Relaxed structures from a DFT study of these cases:
- an inhibitor layer of phenol (bound by phenol → C6H5O* + H*, opening a bond of the surface) on methylated amorphous SiO2 (a model of SiOCH), with 2.8 Si-CH3 and 1.4 OH per nm²
- a full inhibitor layer of phenol (bound by phenol → C6H5O* + H*, opening a bond of the surface) on methylated amorphous SiO2 (a model of SiOCH), with 2.8 Si-CH3 and 1.4 OH per nm²

They can include metastable forms and reference structures, such as a clean host or a free molecule. Learned potentials proposed many of the starting structures, and made any amorphous part.

A slab (C28H44O60Si29), relaxed in r2SCAN+rVV10 with the first 34 atoms held:
161
Lattice="12.0481 0 0 -0.1842 12.0409 0 0 0 30" pbc="T T F"
H 6.495 8.504 6
H 1.397 2.37 6.221
H 5.891 4.253 6.189
H 11.44 11.547 6.236
O 0.269 11.591 6.618
O 0.771 2.226 6.933
O 8.161 3.645 7.092
H 10.633 4.226 7.212
Si 6.606 3.958 7.436
Si 6.571 8.685 7.449
Si 0.771 0.764 7.654
O 7.192 10.182 7.744
H 2.94 4.14 7.884
Si 9.444 3.98 8.027
O 5.941 2.668 8.148
O 7.549 7.546 8.092
O 5.076 8.57 8.086
O 2.237 0.405 8.21
O 6.488 5.182 8.481
O 9.145 0.083 8.704
O 11.695 0.874 8.784
O 9.067 5.368 8.81
O 3.884 10.753 8.875
O 9.703 2.679 8.951
Si 7.654 6.183 8.968
Si 7.948 10.878 9.001
Si 3.326 0.06 9.346
Si 10.2 1.178 9.301
Si 4.285 9.267 9.312
O 8.806 9.659 9.647
O 2.968 8.441 9.835
O 6.863 11.426 10.101
O 5.329 9.28 10.562
O 2.308 11.819 10.685
Si 2.951 4.273 9.351
O 2.944 5.866 9.513
Si 5.328 2.519 9.628
O 4.469 1.158 9.652
O 4.335 3.728 9.999
O 1.752 3.537 10.175
O 6.591 2.649 10.616
O 7.414 6.435 10.563
Si 2.877 7.027 10.608
O 10.248 0.998 10.905
Si 9.278 9.589 11.203
O 10.829 9.954 11.334
O 1.498 6.857 11.409
O 4.213 7.017 11.549
O 11.759 3.018 11.71
Si 1.313 3.22 11.718
O 9.104 3.175 11.693
Si 7.136 11.617 11.707
O 9.018 8.109 11.806
Si 7.584 2.637 11.878
Si 5.007 8.401 11.909
Si 10.394 2.207 11.977
Si 7.732 7.174 11.952
O 8.374 10.637 12.051
Si 2.024 0.238 12.16
O 7.716 1.066 12.226
O 2.06 1.87 12.252
O 0.323 11.788 12.378
O 6.455 7.991 12.504
O 1.683 4.516 12.646
Si 1.022 6.027 12.722
Si 11.595 10.405 12.694
O 5.887 11.257 12.664
O 11.468 5.931 12.753
O 4.05 9.196 12.907
O 7.069 3.703 13.004
H 7.739 5.122 13.111
O 0.548 9.202 13.082
O 8.083 6.087 13.192
H 11.075 5.238 13.324
O 2.749 11.515 13.256
H 3.907 3.256 13.409
O 10.379 1.585 13.477
H 6.217 3.628 13.477
O 10.551 10.624 13.913
H 10.032 11.436 13.858
O 1.583 6.916 13.982
Si 3.419 10.227 13.985
O 5.363 1.259 14.055
Si 5.76 11.771 14.234
C 4.393 3.376 14.369
Si 1.136 8.438 14.387
O 10.456 3.996 14.481
H 3.602 5.333 14.736
Si 10.768 2.455 14.822
H 7.855 10.691 14.829
C 5.169 2.33 14.873
H 9.573 4.376 14.911
O 2.402 9.334 14.873
O 4.617 10.817 14.899
H 8.194 0.409 14.961
Si 8.3 6.413 15.003
O 0.324 2.333 15.092
C 4.217 4.531 15.128
H 5.925 7.018 15.093
O 9.69 7.255 15.086
H 6.943 8.467 15.093
C 7.343 11.605 15.143
O 8.394 4.931 15.501
C 6.855 7.447 15.467
O 0.031 8.4 15.547
H 11.652 11.796 15.565
C 1.001 1.496 15.946
O 9.908 1.857 16.049
H 0.215 5.45 15.952
C 0.628 0.166 16.111
C 5.768 2.439 16.124
Si 10.9 7.471 16.172
H 7.19 11.543 16.22
C 4.805 4.64 16.383
H 6.392 1.641 16.503
H 2.347 3.061 16.508
H 6.795 7.49 16.558
C 2.077 2.023 16.651
C 11.671 5.901 16.751
C 5.577 3.591 16.873
H 8.694 4.239 16.902
H 4.671 5.538 16.974
C 1.152 11.405 16.998
H 10.948 5.158 17.085
H 0.851 10.372 17.126
O 10.315 8.405 17.396
C 2.781 1.21 17.531
Si 9.54 2.245 17.603
H 0.294 6.129 17.583
O 9.07 3.783 17.711
C 2.23 11.921 17.707
H 6.052 3.669 17.845
O 8.277 1.222 17.951
H 3.618 1.622 18.081
C 9.164 8.169 18.095
H 8.661 10.253 18.135
H 6.031 11.759 18.189
H 9.435 6.036 18.261
C 8.357 9.255 18.43
H 2.782 11.286 18.389
H 11.807 2.542 18.491
C 8.8 6.882 18.484
H 11.275 0.871 18.657
C 10.95 1.911 18.734
C 6.316 0.437 18.993
C 7.395 1.321 18.984
C 7.182 9.037 19.139
C 7.612 6.677 19.175
H 6.568 9.884 19.416
H 7.339 5.665 19.456
C 6.796 7.751 19.503
H 10.672 2.105 19.772
C 5.383 0.489 20.02
C 7.52 2.265 20.005
H 8.338 2.974 19.995
H 4.368 11.835 20.02
H 5.876 7.593 20.054
C 5.503 1.426 21.039
C 6.573 2.311 21.021
H 4.769 1.466 21.834
H 6.679 3.05 21.807
